Relaxed point defects in BiTaO4 (P-1)

Each is one defect in a periodic cell, named by the atoms that it adds and removes. Nearby atoms may have rearranged, and its site needn't be the most stable one. Unless it was free, the lattice is the bulk crystal's, which may come from another functional.

One interstitial C atom (Bi24CO96Ta24), loosely relaxed in r2SCAN:
145
Lattice="0.4471 -9.3778 7.6374 -11.1942 -1.6857 7.6316 -10.707 -5.9702 -7.583" pbc="T T T"
O -10.328 -7.373 -5.043
Bi -9.676 -5.316 -4.679
O -9.434 -9.456 -3.363
Bi -11.826 -8.3 -2.897
O -8.257 -5.755 -2.782
O -13.859 -5.758 -2.729
O -11.133 -6.272 -2.484
Ta -6.732 -4.66 -2.342
O -12.891 -10.708 -1.978
O -5.014 -3.813 -1.652
O -10.17 -11.477 -1.548
Ta -14.626 -9.981 -1.406
Ta -9.024 -9.972 -1.386
Ta -3.888 -2.315 -1.443
O -13.417 -8.184 -1.312
O -7.819 -8.175 -1.332
O -16.009 -8.595 -1.03
O -10.406 -8.594 -1.019
Bi -14.889 -6.548 -0.853
Bi -9.275 -6.542 -0.876
O -12.332 -13.007 -0.415
O -12.791 -5.121 -0.375
O -7.218 -5.13 -0.389
O -3.566 -2.547 0.428
O -14.27 -10.176 0.475
O -8.596 -10.181 0.473
Bi -12.216 -8.74 0.932
Bi -6.496 -8.722 0.879
Bi -1.401 -1.218 0.908
Bi -17.765 -8.779 0.976
O -16.616 -6.747 1.119
O -11.028 -6.7 1.123
O -5.453 -6.718 1.095
O -10.647 -14.588 1.15
O -8.059 -7.13 1.317
O -13.223 -14.944 1.419
O -11.716 -11.178 1.368
O -19.236 -7.113 1.424
O -13.662 -7.102 1.395
Ta -12.152 -13.21 1.48
Ta -6.863 -5.353 1.484
Ta -12.427 -5.34 1.5
C -10.611 -11.716 1.659
O -16.503 -11.49 1.725
O -5.728 -3.864 1.687
O -11.316 -3.822 1.69
O -13.904 -12.453 2.125
O -8.584 -4.666 2.113
O -2.985 -4.683 2.1
O -14.134 -4.632 2.149
O -7.95 -12.248 2.248
Ta -20.321 -10.691 2.438
Ta -14.756 -10.699 2.409
Ta -9.608 -3 2.394
Ta -4.019 -3.016 2.38
Ta -8.908 -10.57 2.489
O -10.307 -9.086 2.512
O -4.703 -9.028 2.493
O -5.238 -1.404 2.527
O -15.973 -9.047 2.56
O -18.799 -9.57 2.848
O -7.482 -9.344 2.845
O -2.481 -1.928 2.811
O -13.261 -9.551 2.85
Bi -9.614 -7.046 2.937
Bi -14.819 -14.71 3.032
Bi -15.227 -7.035 2.999
Bi -4.023 -7.011 2.967
O -6.459 -5.927 3.445
O -17.151 -13.588 3.499
O -11.657 -13.545 3.462
O -17.543 -5.916 3.465
O -11.998 -5.9 3.461
O -9.405 -11.057 4.249
O -3.858 -11.1 4.237
O -4.323 -3.479 4.216
O -9.908 -3.449 4.224
O -15.058 -11.118 4.254
Bi -17.426 -9.996 4.709
Bi -11.848 -9.987 4.719
Bi -6.212 -10.019 4.747
Bi -6.72 -2.329 4.708
O -2.68 -7.484 4.825
O -18.993 -15.133 4.927
O -13.844 -7.454 4.877
O -8.286 -7.449 4.893
O -16.264 -15.655 5.203
O -16.718 -7.983 5.184
O -11.123 -7.987 5.161
O -5.537 -7.993 5.152
Ta -17.471 -14.014 5.345
Ta -11.891 -14.019 5.314
Ta -6.752 -6.356 5.285
Ta -1.145 -6.38 5.278
Ta -12.313 -6.346 5.292
O -18.494 -12.357 5.602
O -7.306 -12.373 5.57
O -12.902 -12.349 5.594
O -13.354 -4.69 5.572
O -7.757 -4.681 5.575
O -15.757 -13.166 6.03
O -10.165 -13.159 5.96
O -10.614 -5.503 5.998
O -5.037 -5.517 5.989
Ta -14.627 -11.661 6.211
Ta -9.028 -11.672 6.213
Ta -9.492 -3.996 6.192
O -13.418 -9.863 6.299
O -7.82 -9.883 6.317
O -2.248 -9.904 6.29
O -8.305 -2.194 6.294
O -16.004 -10.271 6.595
O -10.422 -10.296 6.581
O -4.842 -10.313 6.581
O -10.887 -2.624 6.559
Bi -3.727 -8.275 6.71
Bi -20.041 -15.923 6.797
Bi -9.297 -8.254 6.763
Bi -14.88 -8.224 6.751
O -7.218 -6.852 7.242
O -12.797 -6.832 7.247
O -17.945 -14.507 7.289
O -14.242 -11.876 8.076
O -8.668 -11.909 8.07
O -9.144 -4.214 8.064
Bi -12.165 -10.482 8.564
Bi -6.592 -10.495 8.57
O -11.055 -8.433 8.748
O -5.481 -8.449 8.743
O -8.068 -8.862 9.006
O -13.644 -8.843 9.011
Ta -17.524 -14.728 9.146
Ta -12.446 -7.06 9.115
Ta -6.863 -7.064 9.111
O -16.393 -13.228 9.308
O -11.325 -5.548 9.32
O -8.599 -6.387 9.732
Ta -14.72 -12.354 10.029
O -10.349 -10.741 10.145
O -13.183 -11.251 10.448
O -7.635 -11.262 10.449
Bi -9.637 -8.729 10.604
O -12.031 -7.598 11.086
Bi -11.859 -11.708 12.338
O -11.116 -9.687 12.75

One interstitial Fe atom (Bi12FeO48Ta12, charge +2, atomic moments summing to 3.9 μB), loosely relaxed in r2SCAN:
73
Lattice="-5.6038 -1.6918 7.6245 -6.0509 7.6861 -0.0129 -5.1166 -5.9762 -7.5901" pbc="T T T"
O -9.077 -0.861 -7.192
O -5.222 -4.679 -6.59
Ta -6.906 -3.685 -6.086
O -8.616 -2.976 -5.485
Ta -9.608 -1.277 -5.29
O -10.801 0.37 -5.149
O -8.087 -0.192 -4.805
Bi -10.056 2.369 -4.691
O -6.363 -4.21 -4.184
O -9.946 -1.776 -3.412
O -4.257 -1.756 -3.398
Bi -12.247 -0.634 -2.966
Bi -6.715 -0.621 -2.945
O -8.181 -5.832 -2.817
O -8.709 1.901 -2.762
O -11.542 1.39 -2.476
O -5.99 1.378 -2.489
Ta -7.2 3.02 -2.354
Ta -6.704 -4.665 -2.339
O -7.766 -3.013 -2.103
O -8.194 4.694 -2.038
O -5.433 3.793 -1.686
O -4.999 -3.823 -1.627
O -10.56 -3.86 -1.455
Ta -9.456 -2.205 -1.526
Ta -3.895 -2.307 -1.436
O -8.288 -0.51 -1.353
O -13.783 -0.62 -1.334
O -2.695 -0.514 -1.329
O -10.875 -0.9 -1.072
O -5.286 -0.943 -1.068
Bi -9.209 -6.739 -1.004
Bi -4.193 1.136 -0.946
Bi -9.786 1.164 -0.908
O -7.209 -5.148 -0.416
O -7.644 2.538 -0.397
Fe -10.058 -4.489 0.393
O -9.178 -2.53 0.403
O -9.516 5.165 0.422
Bi -12.612 -1.106 0.92
Bi -6.965 -1.095 0.919
Bi -7.584 6.442 0.906
O -5.879 0.937 1.074
O -11.491 0.978 1.088
O -14.07 0.524 1.346
O -8.466 0.525 1.419
O -2.799 0.51 1.418
Ta -12.9 2.303 1.451
Ta -7.283 2.304 1.46
O -11.769 3.817 1.635
O -11.4 -3.741 1.71
O -6.221 3.868 1.659
O -8.692 -4.637 1.914
O -9.023 2.986 2.09
Ta -10.088 4.632 2.366
Ta -9.605 -2.84 2.463
O -5.192 -1.388 2.459
O -10.775 -1.28 2.548
O -8.017 -1.895 2.802
O -8.536 5.741 2.769
Bi -10.056 0.771 2.945
Bi -4.499 0.621 2.966
O -12.579 1.827 3.424
O -6.793 1.761 3.452
O -10.355 4.195 4.193
Bi -6.717 -2.393 4.746
O -8.697 0.187 4.812
O -5.953 -0.352 5.117
Ta -7.176 1.263 5.257
O -8.202 2.922 5.493
Ta -9.916 3.596 6.132
O -11.317 4.977 6.514
O -7.686 0.836 7.228

One interstitial Fe atom (Bi12FeO48Ta12, charge +4, atomic moments summing to 3.8 μB), loosely relaxed in r2SCAN:
73
Lattice="-5.6038 -1.6918 7.6245 -6.0509 7.6861 -0.0129 -5.1166 -5.9762 -7.5901" pbc="T T T"
O -9.138 -0.855 -7.24
O -5.373 -5.076 -6.415
Ta -6.858 -3.774 -6.107
O -8.614 -3.034 -5.604
Ta -9.57 -1.354 -5.336
O -10.779 0.319 -5.111
O -8.061 -0.205 -4.956
Bi -10.011 2.291 -4.65
O -6.476 -4.236 -4.196
O -9.797 -1.685 -3.414
O -4.544 -1.42 -3.393
Bi -6.99 -0.422 -2.985
Bi -12.26 -0.548 -2.941
O -8.271 1.573 -2.778
O -8.212 -5.848 -2.739
O -5.446 1.146 -2.637
O -11.521 1.439 -2.476
Ta -6.728 -4.647 -2.335
Ta -7.197 3.158 -2.312
O -8.355 4.612 -2.159
O -7.79 -3.012 -2.098
O -5.458 3.844 -1.77
O -10.598 -3.82 -1.67
O -5.068 -3.713 -1.725
O -2.884 -0.433 -1.635
Ta -9.488 -2.288 -1.543
Ta -4.004 -2.218 -1.393
O -13.848 -0.536 -1.324
O -10.842 -0.889 -1.068
O -8.261 -0.574 -1.125
Bi -9.248 -6.572 -0.847
O -5.343 -0.922 -0.793
Bi -9.718 1.101 -0.819
O -7.249 -5.083 -0.378
Bi -4.269 1.127 -0.448
O -7.505 2.542 -0.419
O -9.132 -2.59 0.399
O -9.533 5.157 0.38
Bi -12.612 -1.04 0.847
Bi -7.053 -1.048 0.846
Bi -7.356 6.518 0.946
O -11.497 1.056 1.005
O -5.909 0.916 1.133
O -2.925 0.464 1.297
O -14.095 0.583 1.344
O -8.537 0.618 1.31
Ta -7.29 2.334 1.51
Ta -12.945 2.401 1.472
O -11.424 -3.845 1.664
O -11.774 3.862 1.684
O -6.214 3.891 1.654
Ta -9.758 -3.043 2.117
O -9.035 3.033 2.053
O -8.616 -4.611 2.2
Ta -10.032 4.736 2.311
O -10.71 -1.248 2.379
O -5.227 -1.393 2.57
O -8.498 5.812 2.749
Bi -10.203 0.994 2.796
O -8.275 -1.885 3.016
Bi -4.546 0.607 3.142
O -12.48 1.763 3.413
O -6.823 1.783 3.424
O -10.337 4.248 4.162
Fe -9.463 -1.388 4.36
Bi -6.466 -2.374 4.591
O -8.636 0.161 4.663
O -5.91 -0.319 5.037
Ta -7.152 1.319 5.304
O -8.238 2.906 5.509
Ta -9.922 3.678 6.109
O -11.348 5.043 6.507
O -7.606 0.722 7.175

One interstitial Fe atom (Bi12FeO48Ta12, atomic moments summing to 2.1 μB), loosely relaxed in r2SCAN:
73
Lattice="-5.6038 -1.6918 7.6245 -6.0509 7.6861 -0.0129 -5.1166 -5.9762 -7.5901" pbc="T T T"
O -9.102 -0.791 -7.156
O -5.434 -5.047 -6.501
Ta -6.831 -3.671 -6.112
O -8.537 -2.934 -5.494
Ta -9.591 -1.284 -5.228
O -10.801 0.342 -5.112
O -8.09 -0.134 -4.8
Bi -10.048 2.342 -4.672
O -6.404 -4.214 -4.182
O -4.299 -1.769 -3.433
O -9.915 -1.731 -3.396
Bi -6.704 -0.585 -2.967
Bi -12.328 -0.598 -2.925
O -8.23 -5.811 -2.783
O -8.76 1.878 -2.72
O -11.574 1.4 -2.473
O -5.982 1.433 -2.547
Ta -6.731 -4.657 -2.346
Ta -7.233 2.991 -2.257
O -7.784 -3.007 -2.09
O -8.266 4.664 -2.006
O -5.5 3.934 -1.65
O -10.601 -3.787 -1.604
O -5.054 -3.793 -1.63
Ta -9.49 -2.272 -1.463
Ta -3.931 -2.276 -1.498
O -13.829 -0.47 -1.269
O -8.265 -0.498 -1.323
O -2.728 -0.497 -1.334
O -10.884 -0.896 -1.074
O -5.317 -0.884 -1.092
Bi -9.302 -6.536 -0.869
Bi -9.782 1.119 -0.872
Bi -4.15 1.125 -0.85
O -7.229 -5.148 -0.424
O -7.626 2.489 -0.395
O -9.134 -2.463 0.421
O -9.624 5.232 0.389
Bi -12.626 -1.101 0.908
Bi -7.057 -1.09 0.862
Bi -7.483 6.597 0.873
O -11.55 0.917 1.129
O -5.893 0.918 1.104
O -14.147 0.521 1.3
O -2.94 0.531 1.339
O -8.482 0.532 1.351
Ta -12.933 2.294 1.425
Ta -7.275 2.312 1.514
O -11.324 -3.847 1.649
O -11.759 3.787 1.641
O -6.151 3.826 1.643
O -8.619 -4.658 2.013
O -8.993 3.061 1.987
Ta -9.618 -3.004 2.333
Ta -10.031 4.729 2.259
O -10.844 -1.408 2.534
O -5.221 -1.396 2.555
O -8.492 5.844 2.72
O -8.094 -1.887 2.776
Bi -10.036 0.601 2.991
Bi -4.504 0.62 2.984
O -12.767 1.743 3.42
O -6.917 1.811 3.445
Fe -11.432 3.035 3.786
O -10.071 4.28 4.201
Bi -6.778 -2.259 4.648
O -8.717 0.229 4.86
O -5.962 -0.244 5.091
Ta -7.192 1.347 5.307
O -8.189 2.998 5.637
Ta -9.931 3.731 6.2
O -11.309 5.113 6.481
O -7.671 0.795 7.215

One interstitial Fe atom (Bi12FeO48Ta12, charge +1, atomic moments summing to 3 μB), loosely relaxed in r2SCAN:
73
Lattice="-5.6038 -1.6918 7.6245 -6.0509 7.6861 -0.0129 -5.1166 -5.9762 -7.5901" pbc="T T T"
O -9.128 -0.825 -7.178
O -5.433 -5.036 -6.507
Ta -6.837 -3.665 -6.117
O -8.546 -2.946 -5.489
Ta -9.595 -1.292 -5.22
O -10.79 0.345 -5.122
O -8.086 -0.154 -4.81
Bi -10.053 2.341 -4.674
O -6.4 -4.216 -4.186
O -4.308 -1.763 -3.43
O -9.919 -1.728 -3.39
Bi -12.321 -0.598 -2.923
Bi -6.707 -0.608 -2.946
O -8.236 -5.791 -2.775
O -8.783 1.84 -2.714
O -11.583 1.397 -2.462
O -5.989 1.418 -2.505
Ta -6.727 -4.652 -2.354
Ta -7.276 2.935 -2.254
O -7.776 -2.998 -2.091
O -8.259 4.653 -2.068
O -5.527 4.003 -1.809
O -10.601 -3.793 -1.608
O -5.043 -3.799 -1.633
Ta -9.483 -2.28 -1.458
Ta -3.917 -2.294 -1.514
O -13.835 -0.466 -1.27
O -8.268 -0.504 -1.3
O -2.716 -0.496 -1.344
O -10.887 -0.907 -1.068
O -5.299 -0.898 -1.081
Bi -9.304 -6.517 -0.876
Bi -9.822 1.104 -0.851
Bi -4.157 1.114 -0.833
O -7.206 -5.123 -0.404
O -7.646 2.516 -0.382
O -9.132 -2.484 0.425
O -9.596 5.21 0.377
Bi -7.054 -1.077 0.845
Bi -12.618 -1.116 0.919
Bi -7.44 6.611 0.854
O -11.534 0.9 1.124
O -5.91 0.931 1.094
O -14.145 0.519 1.296
O -2.937 0.537 1.315
O -8.494 0.532 1.355
Ta -12.935 2.252 1.426
Ta -7.29 2.329 1.53
O -11.323 -3.842 1.656
O -6.165 3.835 1.651
O -11.728 3.722 1.78
O -8.594 -4.662 2.047
O -9.001 3.067 2.052
Ta -9.613 -3.026 2.33
Ta -9.983 4.784 2.253
O -10.85 -1.419 2.529
O -5.214 -1.385 2.515
O -8.469 5.88 2.714
O -8.126 -1.846 2.785
Bi -10.002 0.52 2.987
Bi -4.499 0.643 2.961
O -12.746 1.653 3.416
O -6.906 1.802 3.444
Fe -11.434 3.028 3.79
O -10.103 4.369 4.201
Bi -6.813 -2.174 4.653
O -8.689 0.196 4.855
O -5.961 -0.235 5.097
Ta -7.198 1.371 5.311
O -8.208 3.01 5.599
Ta -9.927 3.774 6.198
O -11.326 5.128 6.488
O -7.674 0.822 7.213

One interstitial Fe atom (Bi12FeO48Ta12, charge +3, atomic moments summing to 4.8 μB), loosely relaxed in r2SCAN:
73
Lattice="-5.6038 -1.6918 7.6245 -6.0509 7.6861 -0.0129 -5.1166 -5.9762 -7.5901" pbc="T T T"
O -9.08 -0.861 -7.19
O -5.179 -4.577 -6.62
Ta -6.959 -3.721 -6.068
O -8.607 -2.95 -5.471
Ta -9.617 -1.247 -5.301
O -10.808 0.39 -5.152
O -8.092 -0.178 -4.801
Bi -10.044 2.387 -4.687
O -6.343 -4.197 -4.193
O -9.959 -1.775 -3.411
O -4.265 -1.749 -3.388
Bi -12.237 -0.621 -2.983
Bi -6.722 -0.621 -2.946
O -8.16 -5.846 -2.831
O -8.719 1.894 -2.761
O -11.537 1.399 -2.473
O -6 1.376 -2.485
Ta -7.21 3.015 -2.353
Ta -6.697 -4.656 -2.34
O -7.773 -3.014 -2.116
O -8.199 4.691 -2.028
O -5.44 3.792 -1.693
O -5.004 -3.819 -1.623
Ta -9.459 -2.185 -1.548
O -10.532 -3.902 -1.435
Ta -3.893 -2.308 -1.423
O -13.771 -0.626 -1.338
O -8.292 -0.526 -1.338
O -2.702 -0.518 -1.317
O -10.879 -0.905 -1.063
O -5.294 -0.943 -1.056
Bi -9.151 -6.756 -1.012
Bi -4.212 1.131 -0.953
Bi -9.794 1.171 -0.905
O -7.226 -5.141 -0.423
O -7.647 2.538 -0.393
Fe -10.099 -4.48 0.373
O -9.22 -2.597 0.402
O -9.518 5.15 0.43
Bi -12.605 -1.102 0.915
Bi -6.932 -1.082 0.902
Bi -7.588 6.401 0.905
O -5.877 0.932 1.074
O -11.498 0.985 1.089
O -14.084 0.532 1.317
O -8.463 0.524 1.421
O -2.769 0.498 1.439
Ta -12.907 2.308 1.449
Ta -7.282 2.302 1.463
O -11.357 -3.753 1.631
O -11.772 3.813 1.634
O -6.227 3.877 1.663
O -8.718 -4.613 1.892
O -9.026 2.973 2.1
Ta -10.093 4.62 2.373
Ta -9.568 -2.798 2.507
O -5.188 -1.394 2.453
O -10.771 -1.283 2.546
O -7.991 -1.881 2.812
O -8.536 5.724 2.768
Bi -10.052 0.787 2.933
Bi -4.532 0.601 3.013
O -12.623 1.828 3.417
O -6.782 1.756 3.458
O -10.361 4.191 4.202
Bi -6.701 -2.397 4.779
O -8.702 0.179 4.806
O -5.935 -0.348 5.096
Ta -7.191 1.242 5.257
O -8.194 2.916 5.5
Ta -9.91 3.58 6.126
O -11.296 4.99 6.527
O -7.683 0.828 7.234
